Relaxed surfaces of Al2SiO5 (P-1)

Miller indices refer to the conventional cell with roughly a = 5.6 Å, b = 7.1 Å, c = 7.8 Å, alpha = 74.0°, beta = 90.0°, gamma = 78.9°. A slab's termination, or an adsorbate's site, needn't be the most stable one. Unless it was free, the lattice is the bulk crystal's, which may come from another functional.

A (001) slab (16 Al, 40 O and 8 Si atoms), relaxed in r2SCAN+rVV10:
64
Lattice="5.5595 0 0 1.3693 6.9761 0 0 0 28.2766" pbc="T T F"
O 3.643 3.035 6.98
O 0.911 3.108 6.991
Al 5.117 2.141 7.492
O 0.476 0.489 7.594
Si 2.283 3.418 7.735
O 3.509 0.511 7.963
O 2.158 5.089 8.101
Al 3.35 6.508 8.197
Al 6.238 6.267 8.306
O 4.822 5.148 8.625
O 2.279 2.654 9.246
O 4.845 2.557 9.284
Al 3.509 1.266 9.71
O 1.982 0.087 9.93
Si 4.83 4.089 9.882
O 4.919 0.036 10.026
O 6.171 4.364 10.761
Si 0.703 0.297 10.911
O 3.539 4.326 10.857
Al 2.031 3.17 10.976
O 0.758 1.804 11.53
O 3.331 1.758 11.47
O 2.093 6.196 12.144
O 4.816 6.286 12.448
Al 3.46 4.937 12.642
Al 6.233 5.116 12.61
O 1.946 3.75 12.743
Si 3.425 0.904 12.865
O 4.949 3.857 13.15
Al 0.646 2.367 13.286
O 4.773 1.215 13.722
O 2.142 1.284 13.794
O 3.408 5.319 14.483
O 6.336 5.388 14.555
Al 4.904 4.236 14.991
O 0.601 2.746 15.127
Si 2.124 5.699 15.411
O 3.603 2.853 15.534
Al 2.089 1.666 15.634
Al 4.876 1.487 15.666
O 0.733 0.316 15.829
O 3.456 0.407 16.133
O 4.791 4.799 16.747
O 2.218 4.845 16.807
Al 3.519 3.433 17.3
O 2.01 2.277 17.419
Si 4.847 6.306 17.365
O 4.938 2.239 17.516
O 3.567 6.516 18.346
O 6.19 6.567 18.251
Si 0.719 2.514 18.395
Al 2.04 5.337 18.567
O 3.27 3.949 19.031
O 6.263 4.046 18.993
O 0.727 1.455 19.651
Al 4.871 0.336 19.971
Al 2.199 0.095 20.08
O 3.391 1.514 20.176
O 2.04 6.092 20.314
Si 3.267 3.185 20.542
O 5.073 6.114 20.683
Al 5.991 4.462 20.784
O 4.638 3.495 21.286
O 1.907 3.568 21.296

A (010) slab (16 Al, 40 O and 8 Si atoms), relaxed in r2SCAN+rVV10:
64
Lattice="5.5595 0 0 0.0034 7.8357 0 0 0 25.9775" pbc="T T F"
O 2.076 0.899 7.028
O 4.858 1.063 7.03
O 4.865 4.533 7.102
O 2.073 5.268 7.101
Al 4.866 2.771 7.349
Al 2.071 7.027 7.349
Si 2.088 1.945 8.248
O 0.835 2.967 8.214
O 3.331 2.973 8.199
O 0.542 6.831 8.216
O 3.605 6.828 8.205
Si 4.846 0.021 8.252
Al 0.688 4.897 8.285
Al 3.469 4.898 8.264
O 4.841 4.697 9.601
O 2.094 5.084 9.593
O 4.84 0.871 9.662
O 2.096 1.109 9.663
Al 0.692 0.991 10.849
Al 3.47 0.981 11.022
Si 4.813 3.857 11.011
Si 2.108 5.947 10.985
O 0.776 6.875 11.04
O 0.595 2.933 11.088
O 3.524 2.855 11.128
O 3.408 6.938 11.089
O 4.982 0.751 12.189
O 1.985 1.172 12.191
O 4.723 4.937 12.248
Al 4.913 6.741 12.249
Al 2.017 3.05 12.305
O 2.148 4.898 12.251
Al 0.725 0.867 13.672
Al 3.392 5.012 13.728
O 3.582 6.816 13.729
O 0.598 6.854 13.726
O 0.757 2.745 13.787
O 3.32 3.166 13.788
O 4.778 1.061 14.849
O 2.147 0.984 14.89
O 4.897 4.814 14.889
O 1.97 4.878 14.937
Si 3.488 0.059 14.966
Al 4.831 2.936 14.955
Si 0.637 5.805 14.993
Al 2.05 2.926 15.129
O 0.646 2.807 16.315
O 3.461 3.046 16.315
O 0.651 6.668 16.384
O 3.464 7.055 16.376
Si 0.654 1.972 17.73
Si 3.455 3.895 17.725
Al 2.057 6.855 17.692
Al 4.836 6.854 17.714
O 1.907 0.949 17.764
O 4.97 0.944 17.778
O 2.203 4.921 17.761
O 4.699 4.925 17.772
Al 3.436 1.145 18.629
Al 0.674 4.725 18.628
O 3.444 2.853 18.948
O 0.666 3.018 18.949
O 0.673 6.485 18.877
O 3.44 7.22 18.875

A (101) slab (24 Al, 60 O and 12 Si atoms), relaxed in r2SCAN+rVV10:
96
Lattice="7.1092 0 0 1.0883 9.5478 0 0 0 27.9757" pbc="T T F"
O 1.691 2.067 7.07
O 6.196 2.386 7.6
Al 2.971 1.029 7.839
O 5.429 9.546 7.945
O 5.198 4.88 8.043
Al 2.121 3.455 8.127
Al 0.353 1.406 8.283
O 3.71 2.675 8.271
Si 5.228 3.31 8.457
O 2.238 5.086 8.561
O 1.69 0.224 8.708
Al 5.585 6.078 9.219
O 1.596 7.484 9.343
O 1.074 2.728 9.408
Si 6.011 9.326 9.43
O 6.476 0.306 9.467
Si 1.564 5.967 9.734
O 5.772 7.739 9.824
O 7.118 5.396 9.853
O 5.539 3.139 10.074
Al 2.029 8.969 10.173
O 4.115 0.682 10.569
O 4.74 5.586 10.723
Si 1.522 2.54 10.954
O 3.019 3.202 11.056
Al 6.269 4.512 11.219
O 3.521 8.126 11.242
O 1.543 0.956 11.286
O 2.143 5.783 11.271
Al 4.62 2.213 11.429
Al 5.072 7.107 11.759
O 0.485 3.408 11.869
O 1.076 8.455 11.862
Al 3.514 4.732 11.971
Al 2.961 0.077 12.163
O 6.01 1.332 12.369
O 5.14 3.694 12.44
O 6.499 6.043 12.39
Al 2.375 7.318 12.479
O 5.664 8.643 12.563
Si 7.156 9.307 12.803
O 3.454 1.609 13.005
O 3.875 6.266 13.006
Al 6.585 2.823 13.373
O 2.745 4.097 13.591
O 3.181 8.793 13.612
Si 7.066 5.934 13.911
O 1.515 6.464 13.881
O 1.066 2.012 14.095
Si 2.624 2.541 14.065
O 6.945 4.379 14.384
O 7.597 9.23 14.364
Al 3.105 5.653 14.602
O 5.815 2.21 14.969
O 6.235 6.867 14.971
Si 3.622 8.717 15.173
O 5.114 9.38 15.413
Al 0.206 1.157 15.497
O 4.55 4.782 15.536
O 3.191 2.432 15.586
O 3.68 7.143 15.607
Al 6.729 8.398 15.813
Al 6.176 3.743 16.004
O 1.504 0.021 16.114
O 2.096 5.067 16.106
Al 4.618 1.368 16.216
Al 5.069 6.263 16.546
O 6.169 0.349 16.734
O 0.437 2.692 16.705
O 1.038 7.519 16.69
Al 3.421 3.963 16.756
O 6.671 5.274 16.92
Si 1.059 5.936 17.022
O 4.949 2.89 17.252
O 5.575 7.793 17.406
Al 1.64 9.054 17.802
O 4.151 5.336 17.901
O 2.572 3.079 18.123
O 3.917 0.736 18.152
Si 1.017 2.508 18.242
O 3.214 8.169 18.508
Si 4.767 8.697 18.546
O 0.985 0.991 18.633
O 1.507 5.747 18.568
Al 4.105 2.398 18.757
O 8 8.252 19.267
O 7.452 3.39 19.415
Si 4.462 5.165 19.519
O 5.98 5.801 19.705
Al 2.227 7.07 19.693
Al 7.569 5.02 19.849
O 4.492 3.595 19.933
O 5.349 8.477 20.031
Al 6.718 7.447 20.137
O 3.494 6.089 20.375
O 0.89 6.408 20.906

A (001) slab (24 Al, 60 O and 12 Si atoms), relaxed in r2SCAN+rVV10 with the first 40 atoms held:
96
Lattice="5.5595 0 0 1.3693 6.9761 0 0 0 35.7968" pbc="T T F"
O 4.945 3.857 13.152
Al 0.64 2.357 13.284
O 4.776 1.207 13.73
O 2.143 1.277 13.796
O 3.407 5.326 14.48
O 6.333 5.396 14.547
Al 4.909 4.246 14.993
O 0.604 2.746 15.124
Si 2.12 5.704 15.404
O 3.609 2.857 15.524
Al 2.091 1.666 15.633
Al 4.876 1.485 15.673
O 0.733 0.316 15.837
O 3.448 0.414 16.155
O 2.204 4.837 16.793
O 4.778 4.82 16.755
Al 3.534 3.441 17.274
O 2.029 2.279 17.416
Si 4.811 6.327 17.409
O 4.959 2.248 17.497
O 6.146 6.556 18.3
Si 0.735 2.477 18.388
O 3.517 6.525 18.381
Al 2.012 5.363 18.523
O 3.342 3.967 19.003
O 6.328 3.984 19.042
O 0.729 1.414 19.642
O 3.444 1.512 19.96
Al 4.86 0.343 20.124
Al 2.085 0.162 20.164
O 1.937 5.947 20.273
Si 3.426 3.1 20.393
O 4.942 6.058 20.672
Al 6.196 4.558 20.804
O 4.772 3.408 21.25
O 2.139 3.478 21.317
O 2.034 0.551 22
O 4.96 0.621 22.067
Al 4.906 6.447 22.513
O 6.16 4.947 22.645
O 3.641 3.029 6.981
O 0.909 3.103 6.993
Al 5.115 2.134 7.493
O 0.476 0.483 7.595
Si 2.281 3.412 7.737
O 3.509 0.507 7.964
O 2.157 5.083 8.103
Al 3.35 6.503 8.197
Al 6.237 6.261 8.306
O 4.821 5.143 8.625
O 2.279 2.648 9.248
O 4.844 2.552 9.285
Al 3.509 1.261 9.712
O 1.983 0.082 9.931
Si 4.829 4.084 9.882
O 4.919 0.031 10.026
O 6.17 4.358 10.761
Si 0.703 0.291 10.911
O 3.538 4.321 10.857
Al 2.031 3.165 10.978
O 0.757 1.798 11.53
O 3.333 1.754 11.473
O 2.092 6.191 12.142
O 4.816 6.283 12.444
Al 3.459 4.933 12.643
Al 6.231 5.11 12.606
O 1.944 3.745 12.743
Si 3.427 0.898 12.869
Si 0.749 0.93 22.928
O 3.602 5.059 23.054
Al 4.874 3.694 23.19
Al 2.087 3.871 23.154
O 0.73 2.521 23.353
O 3.454 2.613 23.655
O 3.419 0.03 24.266
O 0.844 0.074 24.324
Al 3.515 5.639 24.819
Si 3.474 1.537 24.886
O 2.008 4.483 24.939
O 4.935 4.446 25.036
O 4.817 1.797 25.771
O 2.194 1.746 25.866
Si 6.276 4.72 25.915
Al 0.667 0.567 26.085
O 3.267 6.156 26.549
O 6.261 6.252 26.512
O 0.725 3.661 27.171
Al 4.868 2.543 27.49
Al 2.195 2.301 27.599
O 3.389 3.72 27.694
O 0.667 1.321 27.833
Si 3.265 5.392 28.06
O 3.7 1.345 28.202
Al 5.99 6.67 28.303
O 4.637 5.701 28.804
O 1.905 5.775 28.815
